Relaxed point defects in CuScTe2 (C2/m)

Each is one defect in a periodic cell, named by the atoms that it adds and removes. Nearby atoms may have rearranged, and its site needn't be the most stable one. Unless it was free, the lattice is the bulk crystal's, which may come from another functional.

One Te vacancy (Cu12Sc12Te23, charge +2), loosely relaxed in r2SCAN+rVV10:
47
Lattice="4.2894 -6.2118 6.4029 4.2894 6.2118 6.4029 -10.8092 -6.2118 6.3787" pbc="T T T"
Cu -0.177 -0.002 1.65
Sc -6.239 -4.11 4.692
Sc 1.47 -2.286 4.667
Te -4.127 -2.056 4.67
Sc 1.475 2.282 4.668
Te -0.733 -4.066 5.183
Te 1.71 -6.211 7.589
Te -5.757 -4.162 7.646
Te 1.728 -1.955 7.59
Te 1.722 1.959 7.587
Sc -0.244 -3.965 8.117
Sc -7.797 -6.211 8.19
Te -2.248 -6.218 8.207
Te -2.347 -2.02 8.177
Te 5.254 0.003 8.163
Te 5.266 -4.054 8.277
Te 5.266 4.053 8.28
Sc -0.258 -0.005 8.429
Cu -3.576 -8.292 9.031
Cu -3.573 -4.16 9.038
Cu 3.882 -2.005 9.049
Cu 3.874 2.007 9.043
Cu -3.602 0.005 9.123
Cu 0.177 -6.208 9.595
Cu -6.206 -8.254 10.19
Cu -6.194 -4.17 10.188
Cu 1.392 -2.079 10.163
Cu 1.381 2.084 10.153
Te -7.357 -10.43 11.028
Te -7.358 -2.005 11.032
Te -7.553 -6.212 11.074
Sc -2.096 -6.217 11.127
Te 0.161 -4.151 11.074
Sc -1.954 -2.099 11.097
Sc 5.484 -0.001 11.058
Te 0.185 -0.001 11.177
Te -4.012 -8.315 11.575
Te -4.006 -4.114 11.583
Te 3.566 -2.153 11.588
Te -3.921 0.004 11.652
Te -1.448 -6.212 14.009
Te -1.477 -2.05 14.049
Sc -3.422 -8.258 14.508
Sc -3.421 -4.172 14.508
Sc 4.048 -2.242 14.52
Te 1.953 -4.198 14.566
Cu -1.717 -6.218 16.539

One Cu vacancy (Cu11Sc12Te24, charge -1), loosely relaxed in r2SCAN+rVV10:
47
Lattice="4.2894 -6.2118 6.4029 4.2894 6.2118 6.4029 -10.8092 -6.2118 6.3787" pbc="T T T"
Sc -6.291 -4.142 4.579
Te -4.2 -2.07 4.63
Sc 1.271 -2.065 4.642
Sc 1.267 2.066 4.639
Te -0.692 -0.004 5.122
Te -0.727 -4.135 5.184
Te -5.81 -4.141 7.586
Te 1.75 -2.082 7.614
Te 1.75 2.083 7.609
Te 1.846 -6.21 7.667
Te -2.354 -6.215 8.142
Sc -0.195 -4.204 8.147
Te -2.324 -2.085 8.126
Sc -0.251 -0.001 8.07
Sc -7.785 -6.209 8.174
Te 5.227 -4.174 8.209
Te 5.21 -0.001 8.212
Te 5.225 4.181 8.212
Cu -3.651 -8.29 9.02
Cu -3.637 -4.136 9.007
Cu 3.921 -2.105 9.042
Cu -3.635 -0.009 8.99
Cu 3.923 2.103 9.03
Cu -6.143 -4.134 10.142
Cu -6.154 -8.286 10.157
Cu 1.389 -6.208 10.183
Cu 1.395 -2.076 10.163
Cu 1.393 2.082 10.153
Te -7.442 -10.363 11.033
Te -7.427 -6.208 11.044
Sc -2.007 -6.213 11.009
Te 0.087 -4.14 11.033
Te -7.441 -2.066 11.034
Sc -1.999 -2.069 10.985
Te 0.086 0.001 10.991
Sc 5.538 0.002 11.106
Te -3.976 -8.288 11.571
Te -3.973 -4.139 11.564
Te 3.565 -2.077 11.592
Te -3.968 -0.004 11.558
Te -1.538 -6.21 13.991
Te -1.529 -2.069 13.998
Te 1.957 -4.129 14.532
Sc -3.525 -8.31 14.573
Sc -3.536 -4.116 14.572
Sc 4.095 -2.009 14.551
Cu -1.854 -6.213 16.541

One Sc vacancy (Cu12Sc11Te24, charge -3), relaxed in r2SCAN+rVV10:
47
Lattice="4.2894 -6.2118 6.4029 4.2894 6.2118 6.4029 -10.8092 -6.2118 6.3787" pbc="T T T"
Cu -0.389 -0.002 2.624
Sc 1.317 -2.014 4.533
Sc 1.328 2.007 4.534
Te -4.177 -2.073 4.624
Sc -6.32 -4.17 4.697
Te -0.673 -4.133 5.191
Te -0.696 -0.001 5.183
Te 1.741 -6.211 7.593
Te -5.828 -4.153 7.568
Te 1.731 -2.073 7.621
Te 1.743 2.076 7.626
Te -2.338 -6.221 8.156
Te 5.248 -4.169 8.158
Sc -0.241 -4.131 8.177
Te -2.301 -2.048 8.177
Sc -0.206 0.003 8.215
Te 5.217 -0.004 8.184
Te 5.246 4.166 8.153
Cu -3.669 -4.119 8.95
Cu -3.704 -8.312 8.962
Cu 3.943 -2.151 8.999
Cu 3.954 2.14 9.008
Cu -3.664 0.005 9.064
Cu -6.213 -8.231 10.112
Cu 1.425 -6.216 10.147
Cu -6.242 -4.206 10.086
Cu 1.45 -2.064 10.179
Cu 1.45 2.061 10.178
Te -7.443 -10.353 10.982
Sc -2.008 -6.215 11.017
Te 0.111 -4.147 11.024
Te -7.432 -2.078 10.98
Sc 5.566 -0.005 11.003
Te -7.46 -6.221 11.128
Sc -2.035 -2.052 11.102
Te 0.125 -0.005 11.069
Te -3.999 -8.284 11.529
Te -4.009 -4.155 11.516
Te 3.621 -2.095 11.586
Te -3.991 -0.004 11.594
Te -1.532 -6.211 13.967
Te -1.562 -2.062 13.976
Sc -3.498 -8.339 14.508
Sc -3.508 -4.095 14.504
Te 1.988 -4.154 14.581
Sc 4.058 -2.085 14.581
Cu -1.835 -6.209 16.519

One interstitial Sc atom (Cu12Sc13Te24, charge +3), relaxed in r2SCAN+rVV10:
49
Lattice="4.2894 -6.2118 6.4029 4.2894 6.2118 6.4029 -10.8092 -6.2118 6.3787" pbc="T T T"
Cu -0.372 -0.035 2.637
Sc 1.156 -2.073 4.548
Sc -6.208 -4.19 4.623
Te -4.171 -2.067 4.679
Sc 1.232 2.124 4.761
Te -0.713 -4.163 5.179
Te -0.714 0.019 5.18
Te 1.773 -6.192 7.632
Te -5.765 -4.163 7.618
Te 1.71 -2.066 7.642
Te 1.773 2.058 7.632
Sc -7.718 -6.262 8.043
Te -2.311 -2.068 8.124
Te 5.227 4.146 8.113
Te -2.324 -6.21 8.166
Sc -0.269 -4.19 8.174
Te 5.251 -4.123 8.237
Te 5.252 -0.024 8.243
Sc -0.27 0.057 8.172
Cu -3.587 -8.276 8.996
Cu -3.585 -4.126 9.024
Cu -3.583 -0.009 9.024
Cu 3.919 2.109 9.036
Cu 3.856 -2.08 9.188
Cu -6.054 -8.275 10.025
Cu 1.391 -6.221 10.179
Cu -6.103 -4.117 10.161
Cu 1.398 -2.078 10.212
Cu 1.391 2.092 10.178
Te -7.436 -10.339 10.957
Te -7.446 -6.229 10.969
Sc -1.921 -6.158 11.028
Te 0.131 -4.141 11.039
Sc -1.977 -2.07 10.98
Te 0.138 -0.005 11.034
Te -7.411 -2.08 11.092
Sc 5.532 -0.056 11.165
Te -3.9 -8.281 11.564
Te -3.961 -4.152 11.575
Te -3.958 0.015 11.572
Te 3.53 -2.07 11.68
Sc -6.501 -8.285 12.792
Te -1.433 -2.069 13.932
Te -1.476 -6.186 14.019
Sc -3.43 -4.088 14.442
Te 1.961 -4.132 14.566
Sc 4.08 -2.068 14.628
Sc -3.337 -8.285 14.655
Cu -1.809 -6.259 16.561

One interstitial Sc atom (Cu12Sc13Te24, charge +2, atomic moments summing to 0.7 μB), relaxed in r2SCAN+rVV10:
49
Lattice="4.2894 -6.2118 6.4029 4.2894 6.2118 6.4029 -10.8092 -6.2118 6.3787" pbc="T T T"
Cu -0.36 -0.035 2.654
Sc -6.217 -4.187 4.622
Sc 1.236 -2.071 4.599
Te -4.17 -2.066 4.674
Sc 1.247 2.105 4.749
Te -0.699 -4.154 5.196
Te -0.705 0.009 5.195
Te 1.779 -6.199 7.639
Te -5.776 -4.148 7.602
Te 1.78 2.065 7.642
Te 1.705 -2.068 7.685
Sc -7.733 -6.246 8.056
Te -2.31 -2.07 8.13
Te 5.234 4.145 8.144
Te -2.314 -6.207 8.16
Sc -0.257 -4.189 8.173
Te 5.234 -4.137 8.245
Te 5.231 -0.01 8.248
Sc -0.258 0.055 8.171
Cu -3.594 -8.276 8.965
Cu -3.596 -4.132 9.014
Cu -3.592 -0.008 9.014
Cu 3.93 2.112 9.056
Cu 3.856 -2.078 9.201
Cu -6.052 -8.279 10.009
Cu -6.121 -4.111 10.139
Cu 1.402 -6.216 10.188
Cu 1.403 -2.073 10.237
Cu 1.405 2.09 10.19
Te -7.421 -10.349 10.956
Te -7.427 -6.218 10.963
Sc -1.929 -6.16 11.028
Te 0.125 -4.142 11.043
Sc -1.984 -2.071 10.982
Te 0.129 0.001 11.038
Te -7.418 -2.079 11.064
Sc 5.545 -0.043 11.151
Te -3.894 -8.281 11.515
Te -3.97 -4.151 11.565
Te -3.961 0.011 11.565
Te 3.548 -2.073 11.689
Sc -6.501 -8.285 12.791
Te -1.452 -2.068 13.92
Te -1.487 -6.202 14.009
Sc -3.444 -4.104 14.457
Sc -3.429 -8.282 14.61
Te 1.971 -4.138 14.561
Sc 4.087 -2.069 14.628
Cu -1.819 -6.261 16.549

Te in place of one Cu atom (Cu11Sc12Te25, charge +1), loosely relaxed in r2SCAN+rVV10:
48
Lattice="4.2894 -6.2118 6.4029 4.2894 6.2118 6.4029 -10.8092 -6.2118 6.3787" pbc="T T T"
Te 0.037 -0.053 2.967
Sc -6.292 -4.165 4.63
Te -4.239 -2.096 4.619
Sc 1.338 -2.054 4.604
Sc 1.319 2.037 4.592
Te -0.736 -4.051 5.122
Te -1.074 0.053 5.488
Te 1.544 -6.206 7.512
Te -5.783 -4.147 7.607
Te 1.718 -2.093 7.58
Te 1.721 2.102 7.584
Sc -0.303 -4.144 8.125
Te 5.235 -0.005 8.142
Sc -7.75 -6.212 8.218
Te -2.41 -6.21 8.158
Te -2.345 -2.068 8.15
Sc -0.195 -0.002 8.278
Cu -3.646 -4.128 9.047
Cu 3.916 -2.108 8.983
Cu 3.917 2.092 8.988
Cu -3.641 -8.3 9.053
Cu -3.537 -0.009 9.095
Cu 1.131 -6.203 10.084
Cu 1.376 -2.065 10.13
Cu 1.377 2.078 10.131
Cu -6.163 -8.291 10.175
Cu -6.172 -4.136 10.165
Te -7.465 -10.379 11.01
Sc -1.994 -6.208 11.004
Te 0.045 -4.101 11.024
Te -7.476 -2.052 11.009
Sc -2.007 -2.041 11.027
Sc 5.455 0.001 10.999
Te -7.371 -6.214 11.13
Te 0.152 0.004 11.095
Te 3.548 -2.145 11.522
Te -3.964 -8.278 11.589
Te -3.971 -4.141 11.584
Te -3.984 0.002 11.607
Te -1.379 -6.212 13.993
Te -1.49 -2.059 14.016
Te -5.464 -2.303 14.233
Te -5.451 -10.137 14.27
Sc 3.98 -2.064 14.529
Sc -3.358 -8.199 14.554
Sc -3.353 -4.224 14.554
Te 1.943 -4.151 14.559
Cu -1.833 -6.22 16.539

Te in place of one Sc atom (Cu12Sc11Te25, charge +1), relaxed in r2SCAN+rVV10:
48
Lattice="4.2894 -6.2118 6.4029 4.2894 6.2118 6.4029 -10.8092 -6.2118 6.3787" pbc="T T T"
Cu -0.45 0.006 2.649
Sc -6.277 -4.134 4.512
Te -4.196 -2.061 4.62
Sc 1.232 2.091 4.645
Sc 1.23 -2.086 4.65
Te -0.759 -4.141 5.174
Te -0.727 0.004 5.198
Te 1.723 -6.206 7.598
Te -5.783 -3.995 7.58
Te 1.748 -2.086 7.613
Te 1.758 2.092 7.611
Te -7.605 -6.209 8.088
Te -2.383 -6.214 8.127
Sc -0.253 -4.159 8.146
Te -2.345 -2.095 8.074
Sc -0.23 0.003 8.133
Te 5.112 -0.001 8.123
Te 5.224 -4.154 8.188
Te 5.222 4.165 8.191
Cu -3.552 0.01 8.908
Cu -3.671 -8.277 9.029
Cu -3.654 -4.145 9.022
Cu 3.895 -2.078 9.047
Cu 3.903 2.078 9.043
Cu 1.401 -6.209 10.148
Cu -6.077 -8.416 10.188
Cu -6.082 -4.018 10.182
Cu 1.367 -2.07 10.165
Cu 1.354 2.072 10.152
Sc -1.993 -2.077 10.911
Te -7.39 -6.218 10.974
Sc -2.029 -6.216 10.991
Te 0.086 -4.15 11.019
Te 0.075 -0.002 11.03
Sc 5.51 0.003 11.036
Te -7.483 -10.38 11.058
Te -7.483 -2.055 11.064
Te -3.956 0.002 11.455
Te -3.954 -8.311 11.593
Te -3.953 -4.125 11.588
Te 3.54 -2.066 11.582
Te -1.503 -6.204 14.004
Te -1.504 -2.219 13.981
Te 1.95 -4.101 14.477
Sc -3.565 -8.201 14.598
Sc -3.574 -4.224 14.591
Sc 4.045 -2.046 14.554
Cu -1.915 -6.222 16.538

Te in place of one Sc atom (Cu12Sc11Te25, charge -1), relaxed in r2SCAN+rVV10:
48
Lattice="4.2894 -6.2118 6.4029 4.2894 6.2118 6.4029 -10.8092 -6.2118 6.3787" pbc="T T T"
Cu -0.391 -0.056 2.571
Sc 1.463 -1.864 4.4
Sc 1.366 2.011 4.532
Sc -6.297 -4.165 4.641
Te -4.184 -2.042 4.627
Te -0.649 0.02 5.13
Te -0.612 -4.005 5.179
Te 1.738 -6.184 7.589
Te -5.8 -4.11 7.585
Te 1.723 -2.084 7.582
Te 1.689 2.114 7.624
Te 4.997 3.922 7.965
Te -2.347 -6.197 8.117
Te 5.18 -4.099 8.105
Te -2.303 -2.05 8.092
Sc -0.252 -4.132 8.16
Te 5.247 -0.051 8.236
Sc -0.224 0.014 8.181
Te -8.072 -6.514 8.596
Cu -3.636 -4.11 8.949
Cu -3.671 -8.26 8.985
Cu 3.836 -2.086 9.046
Cu -3.553 0.02 9.005
Cu 3.778 1.878 9.073
Cu 1.427 -6.192 10.144
Cu -6.28 -4.258 10.148
Cu -6.26 -8.07 10.203
Cu 1.458 -2.05 10.161
Cu 1.454 2.098 10.224
Te -7.434 -10.319 10.935
Sc -2.008 -6.193 10.997
Te 0.105 -4.111 11.023
Te -7.441 -2.057 10.954
Sc -2.01 -2.016 10.969
Te 0.141 0.01 11.038
Sc 5.547 0.012 11.076
Te -3.977 -8.274 11.533
Te -3.968 -4.11 11.501
Te -3.96 0.008 11.518
Te 3.636 -2.112 11.592
Te -7.246 -6.121 11.658
Te -1.454 -6.219 13.945
Te -1.537 -2.182 14.005
Sc -3.431 -8.27 14.499
Sc -3.505 -4.254 14.49
Te 1.986 -4.106 14.534
Sc 4.034 -2.023 14.6
Cu -1.835 -6.197 16.494

Te in place of one Sc atom (Cu12Sc11Te25, charge -3), loosely relaxed in r2SCAN+rVV10:
48
Lattice="4.2894 -6.2118 6.4029 4.2894 6.2118 6.4029 -10.8092 -6.2118 6.3787" pbc="T T T"
Cu -0.334 0.007 2.539
Sc 1.448 1.859 4.374
Sc 1.437 -1.915 4.491
Te -4.188 -2.058 4.613
Sc -6.32 -4.172 4.686
Te -0.658 0.005 5.126
Te -0.646 -4.041 5.194
Te 1.741 -6.195 7.572
Te -5.788 -4.062 7.565
Te 1.668 -2.039 7.597
Te 1.64 2.099 7.62
Te 4.944 3.936 7.917
Te 5.049 -3.928 8.034
Te -2.317 -6.178 8.111
Te -2.304 -2.024 8.144
Sc -0.24 -4.121 8.169
Sc -0.239 0.01 8.238
Te 5.302 0.067 8.255
Cu -3.628 -4.102 8.939
Cu -3.579 -8.268 8.95
Te -8.157 -6.592 8.99
Cu 3.831 -1.933 9.012
Cu -3.664 0.02 9.052
Cu 3.753 1.96 9.066
Cu -6.274 -8.172 10.076
Cu 1.448 -6.231 10.114
Cu -6.252 -4.281 10.112
Cu 1.486 -2.065 10.194
Cu 1.436 2.069 10.202
Te -7.43 -10.34 10.944
Te -7.462 -2.083 10.907
Sc -1.984 -6.201 10.998
Te 0.136 -4.163 10.992
Sc -1.985 -2.042 11.057
Te 0.145 -0.002 11.078
Sc 5.537 0.025 11.068
Te -3.99 -8.261 11.475
Te -3.952 -4.127 11.485
Te 3.682 -2.176 11.567
Te -3.975 -0.004 11.581
Te -7.214 -6.09 11.727
Te -1.527 -6.205 13.947
Te -1.345 -2.245 13.859
Sc -3.509 -8.307 14.465
Sc -3.458 -4.056 14.465
Te 2.001 -4.16 14.563
Sc 4.025 -2.038 14.573
Cu -1.821 -6.218 16.508

Te in place of one Sc atom (Cu12Sc11Te25, charge -2, atomic moments summing to 0.7 μB), loosely relaxed in r2SCAN+rVV10:
48
Lattice="4.2894 -6.2118 6.4029 4.2894 6.2118 6.4029 -10.8092 -6.2118 6.3787" pbc="T T T"
Cu -0.358 0.001 2.543
Sc 1.427 1.881 4.403
Sc 1.431 -1.902 4.458
Te -4.18 -2.059 4.615
Sc -6.304 -4.175 4.668
Te -0.658 0.002 5.125
Te -0.637 -4.04 5.185
Te 1.742 -6.198 7.569
Te -5.776 -4.056 7.571
Te 1.676 -2.062 7.59
Te 1.665 2.101 7.6
Te 5.055 -3.945 8.03
Te 5.016 3.93 7.98
Te -2.323 -6.191 8.107
Te -2.295 -2.034 8.145
Sc -0.248 -4.134 8.169
Sc -0.224 0.008 8.23
Te 5.272 0.027 8.243
Te -8.156 -6.409 8.924
Cu -3.619 -4.114 8.945
Cu -3.581 -8.279 8.951
Cu 3.807 -1.961 9.03
Cu -3.619 0.014 9.059
Cu 3.757 1.948 9.059
Cu -6.315 -8.092 10.087
Cu 1.436 -6.218 10.116
Cu -6.289 -4.297 10.117
Cu 1.469 -2.064 10.191
Cu 1.437 2.07 10.195
Te -7.435 -10.328 10.925
Te -7.458 -2.08 10.918
Sc -1.997 -6.207 10.991
Te 0.119 -4.15 11.004
Sc -1.999 -2.031 11.053
Te 0.148 -0.002 11.077
Sc 5.535 0.016 11.074
Te -3.987 -8.275 11.477
Te -3.97 -4.131 11.488
Te 3.672 -2.168 11.572
Te -3.974 0 11.584
Te -7.203 -6.152 11.715
Te -1.481 -6.22 13.942
Te -1.414 -2.223 13.935
Sc -3.471 -8.277 14.462
Sc -3.447 -4.153 14.462
Te 2.011 -4.159 14.55
Sc 4.032 -2.042 14.576
Cu -1.819 -6.21 16.5

Cu in place of one Te atom (Cu13Sc12Te23, charge +3), relaxed in r2SCAN+rVV10:
48
Lattice="4.2894 -6.2118 6.4029 4.2894 6.2118 6.4029 -10.8092 -6.2118 6.3787" pbc="T T T"
Cu -0.542 0.03 2.444
Cu -1.495 -2.092 3.432
Sc -6.25 -4.15 4.732
Sc 1.481 -2.239 4.721
Te -4.013 -1.988 4.73
Sc 1.44 2.303 4.675
Te -0.707 -4.081 5.207
Te 1.639 -6.105 7.493
Te 1.658 -1.963 7.624
Te 1.649 2.032 7.611
Te -5.8 -4.129 7.673
Te 5.223 0.009 8.088
Sc -7.822 -6.165 8.224
Te -2.351 -6.17 8.214
Te -2.346 -2.008 8.237
Sc -0.29 -4.06 8.254
Te 5.143 -4.118 8.297
Te 5.115 4.165 8.325
Sc -0.296 0.015 8.454
Cu 3.858 -1.98 9.032
Cu 3.842 1.94 9.008
Cu -3.628 -8.252 9.063
Cu -3.633 -4.107 9.092
Cu -3.624 0.054 9.127
Cu 1.265 -6.203 9.965
Cu -6.135 -8.223 10.243
Cu -6.15 -4.14 10.231
Cu 1.39 -2.06 10.199
Cu 1.363 2.045 10.191
Sc 5.542 0.01 10.944
Te -7.364 -1.99 11.049
Te -7.35 -10.379 11.053
Te -7.534 -6.181 11.094
Sc -1.996 -6.16 11.075
Te 0.229 -4.176 11.119
Sc -1.95 -2.077 11.145
Te 0.18 0.004 11.208
Te -3.926 -8.277 11.613
Te -3.974 -4.092 11.643
Te 3.575 -2.064 11.599
Te -3.925 0.01 11.684
Te -1.472 -6.209 14.044
Te -1.54 -2.041 14.084
Sc -3.467 -8.266 14.541
Sc -3.438 -4.182 14.554
Te 1.975 -4.127 14.625
Sc 4.024 -2.045 14.595
Cu -1.724 -6.178 16.584

Cu in place of one Te atom (Cu13Sc12Te23, charge -1), loosely relaxed in r2SCAN+rVV10:
48
Lattice="4.2894 -6.2118 6.4029 4.2894 6.2118 6.4029 -10.8092 -6.2118 6.3787" pbc="T T T"
Cu -0.392 -0.008 2.929
Sc -6.249 -4.137 4.559
Te -4.137 -2.013 4.6
Sc 1.12 -1.892 4.69
Sc 1.118 1.876 4.683
Te -0.751 -4.097 5.163
Cu -0.711 -0.003 5.384
Te 1.783 -6.21 7.606
Te -5.801 -4.13 7.568
Te 1.788 -2.116 7.596
Te 1.774 2.117 7.597
Sc -7.78 -6.212 8.136
Te -2.345 -6.221 8.137
Sc -0.221 -4.175 8.124
Te -2.284 -2.029 8.076
Sc -0.106 -0.005 8.141
Te 5.203 -4.194 8.17
Te 5.212 -0.001 8.155
Te 5.207 4.189 8.172
Cu -3.615 -8.348 8.97
Cu -3.604 -4.103 8.97
Cu 3.958 -2.092 9.032
Cu -3.662 0.002 8.977
Cu 3.947 2.086 9.021
Cu -6.139 -8.297 10.122
Cu -6.127 -4.127 10.122
Cu 1.377 -2.078 10.142
Cu 1.355 2.08 10.14
Cu 1.611 -6.21 10.2
Te -7.519 -10.31 11.01
Te -7.427 -6.214 11.008
Sc -2.001 -6.213 11.003
Te 0.154 -4.193 10.995
Te -7.516 -2.119 11.007
Sc -1.955 -2.079 10.963
Te 0.117 -0.006 11.047
Sc 5.551 -0.001 11.047
Te -3.964 -8.298 11.532
Te -3.957 -4.132 11.535
Te -3.956 -0.006 11.528
Te 3.547 -2.12 11.571
Te -1.563 -6.212 14.002
Te -1.521 -2.086 13.968
Te 2.011 -4.188 14.47
Sc 4.069 -2.036 14.536
Sc -3.539 -8.329 14.565
Sc -3.544 -4.108 14.569
Cu -1.908 -6.212 16.58

Cu in place of one Te atom (Cu13Sc12Te23, charge +2, atomic moments summing to 0.6 μB), loosely relaxed in r2SCAN+rVV10:
48
Lattice="4.2894 -6.2118 6.4029 4.2894 6.2118 6.4029 -10.8092 -6.2118 6.3787" pbc="T T T"
Cu -0.421 -0.027 2.838
Cu -1.401 -1.967 3.95
Sc 1.374 -2.151 4.64
Sc 1.382 2.235 4.645
Sc -6.271 -4.147 4.696
Te -4.092 -1.988 4.681
Te -0.738 -4.133 5.226
Te 1.75 -6.151 7.583
Te -5.807 -4.116 7.638
Te 1.661 -1.981 7.596
Te 1.653 2.023 7.587
Sc -7.8 -6.184 8.179
Te -2.337 -6.171 8.206
Sc -0.228 -4.114 8.245
Te -2.323 -2.036 8.195
Te 5.188 0.015 8.155
Te 5.161 4.162 8.194
Te 5.127 -4.168 8.258
Sc -0.288 0.007 8.398
Cu -3.617 -8.275 9.029
Cu 3.856 -2.039 9.018
Cu 3.847 2.077 9.013
Cu -3.641 -4.107 9.06
Cu -3.649 0.012 9.068
Cu 1.479 -6.164 10.114
Cu -6.146 -8.226 10.2
Cu -6.166 -4.149 10.188
Cu 1.393 -2.047 10.179
Cu 1.357 2.083 10.16
Te -7.406 -10.336 11.044
Te -7.398 -2.023 11.017
Sc 5.564 0.007 11.01
Te -7.517 -6.187 11.066
Sc -1.984 -6.153 11.068
Te 0.22 -4.161 11.112
Sc -1.964 -2.08 11.099
Te 0.163 0.016 11.161
Te -3.944 -8.26 11.583
Te -3.984 -4.107 11.609
Te 3.563 -2.07 11.592
Te -3.954 0.005 11.628
Te -1.513 -6.203 14.032
Te -1.518 -2.05 14.047
Sc -3.52 -8.269 14.524
Sc -3.493 -4.142 14.56
Te 1.975 -4.147 14.597
Sc 4.055 -2.017 14.572
Cu -1.8 -6.157 16.575

Cu in place of one Sc atom (Cu13Sc11Te24, charge -2), relaxed in r2SCAN+rVV10:
48
Lattice="4.2894 -6.2118 6.4029 4.2894 6.2118 6.4029 -10.8092 -6.2118 6.3787" pbc="T T T"
Cu -0.42 0.006 2.617
Sc 1.268 -2.043 4.543
Sc 1.27 2.049 4.542
Sc -6.349 -4.178 4.589
Te -4.233 -2.075 4.612
Te -0.729 -4.134 5.172
Te -0.727 -0.002 5.169
Te 1.711 -6.209 7.601
Te -5.828 -4.093 7.551
Te 1.716 -2.08 7.61
Te 1.721 2.084 7.615
Te -2.365 -6.208 8.133
Te -2.333 -2.042 8.117
Te 5.24 -4.174 8.158
Sc -0.269 -4.133 8.151
Sc -0.22 0.001 8.167
Te 5.176 0.008 8.196
Te 5.249 4.189 8.16
Cu -6.528 -6.212 8.769
Cu -3.663 -8.315 8.956
Cu -3.668 -4.103 8.957
Cu 3.931 -2.152 8.991
Cu -3.699 0.004 9.031
Cu 3.937 2.17 8.995
Cu -6.218 -4.14 10.143
Cu -6.237 -8.286 10.152
Cu 1.381 -6.215 10.161
Cu 1.387 -2.072 10.163
Cu 1.381 2.072 10.16
Te -7.471 -10.369 11.001
Sc -2.044 -6.213 10.991
Te 0.062 -4.143 11.015
Te -7.464 -2.062 10.998
Sc -2.055 -2.037 10.996
Te 0.084 -0.003 11.041
Sc 5.522 -0.001 11.031
Te -7.476 -6.21 11.193
Te -4.013 -8.296 11.523
Te -4.005 -4.136 11.53
Te 3.565 -2.082 11.569
Te -3.994 -0.003 11.574
Te -1.576 -6.211 13.957
Te -1.538 -2.118 13.957
Sc -3.573 -8.298 14.534
Te 1.958 -4.164 14.516
Sc -3.573 -4.123 14.538
Sc 4.024 -2.076 14.55
Cu -1.849 -6.21 16.513

Sc in place of one Te atom (Cu12Sc13Te23, charge +1), relaxed in r2SCAN+rVV10:
48
Lattice="4.2894 -6.2118 6.4029 4.2894 6.2118 6.4029 -10.8092 -6.2118 6.3787" pbc="T T T"
Te -4.095 -2.019 4.428
Sc -6.231 -4.165 4.615
Sc 1.33 -2.112 4.565
Sc 1.339 2.109 4.557
Te -0.72 -4.094 5.071
Cu -0.547 0.006 5.331
Sc -3.085 0.002 6.241
Te 1.925 -6.215 7.49
Te -5.746 -4.127 7.515
Te 1.808 -2.097 7.496
Te 1.807 2.096 7.496
Sc -0.121 -4.252 7.945
Te -2.298 -6.213 8.035
Sc -7.747 -6.216 8.1
Te 5.235 -4.21 8.139
Te -2.235 -2.053 8.098
Sc -0.06 -0.005 8.136
Te 5.262 0 8.085
Te 5.235 4.214 8.148
Cu -3.585 -8.285 8.929
Cu -3.591 -4.144 8.925
Cu 4.001 -2.092 8.933
Cu 3.999 2.093 8.927
Cu -3.689 0.008 9.015
Cu 1.428 -2.045 10.043
Cu 1.411 2.039 10.039
Cu -6.116 -8.266 10.072
Cu 1.979 -6.208 10.057
Cu -6.124 -4.174 10.069
Te 0.199 -4.198 10.82
Te -7.41 -10.342 10.937
Sc -1.989 -6.215 10.92
Te -7.404 -2.09 10.935
Te -7.445 -6.221 10.977
Sc -1.948 -2.062 11.014
Te 0.172 -0.01 11
Sc 5.584 -0.006 10.974
Te -3.936 -8.3 11.469
Te -3.944 -4.137 11.467
Te 3.574 -2.13 11.48
Te -3.95 -0.006 11.528
Te -1.529 -6.21 13.908
Te -1.453 -2.092 13.918
Sc 4.171 -1.963 14.356
Sc -3.542 -8.372 14.46
Te 2.067 -4.162 14.502
Sc -3.545 -4.058 14.461
Cu -1.836 -6.211 16.492

Sc in place of one Te atom (Cu12Sc13Te23, charge +3), relaxed in r2SCAN+rVV10:
48
Lattice="4.2894 -6.2118 6.4029 4.2894 6.2118 6.4029 -10.8092 -6.2118 6.3787" pbc="T T T"
Cu -0.269 -0.002 2.576
Sc 1.182 -2.216 4.498
Sc 1.175 2.208 4.492
Sc -6.312 -4.106 4.639
Te -4.139 -2.102 4.6
Te -0.708 -4.223 5.12
Te -0.578 -0.003 5.118
Sc 3.507 0.004 6.275
Te 1.795 -2.01 7.486
Te 1.786 2.009 7.487
Te 1.793 -6.215 7.637
Te -5.773 -4.238 7.683
Sc -7.865 -6.213 7.94
Te -2.285 -6.214 8.104
Te 5.199 -4.109 8.056
Te -2.304 -2.089 8.117
Te 5.203 4.105 8.064
Sc -0.252 -4.179 8.153
Sc -0.311 -0.005 8.169
Te 5.384 -0.004 8.307
Cu -3.552 0.006 8.943
Cu -3.544 -8.274 9.009
Cu -3.529 -4.151 9.003
Cu 3.894 -2.053 8.969
Cu 3.889 2.042 8.96
Cu 1.421 -2.034 10.099
Cu 1.416 2.028 10.093
Cu 1.447 -6.215 10.197
Cu -6.635 -7.504 10.285
Cu -6.654 -4.913 10.282
Te -7.342 -10.203 10.9
Te -7.348 -2.227 10.903
Sc -2.001 -6.213 11.045
Te 0.147 -4.114 10.999
Sc -2.016 -2.108 11.04
Te 0.078 -0.004 11.007
Sc 5.686 0 11.192
Te -4.114 -8.195 11.492
Te -4.117 -4.228 11.488
Te 3.586 -1.994 11.525
Te -4.005 0 11.481
Te -1.452 -6.214 13.965
Te -1.488 -1.974 14.082
Sc -3.367 -8.376 14.417
Sc -3.37 -4.056 14.415
Te 1.985 -4.115 14.519
Sc 4.036 -2.034 14.559
Cu -1.941 -6.217 16.515
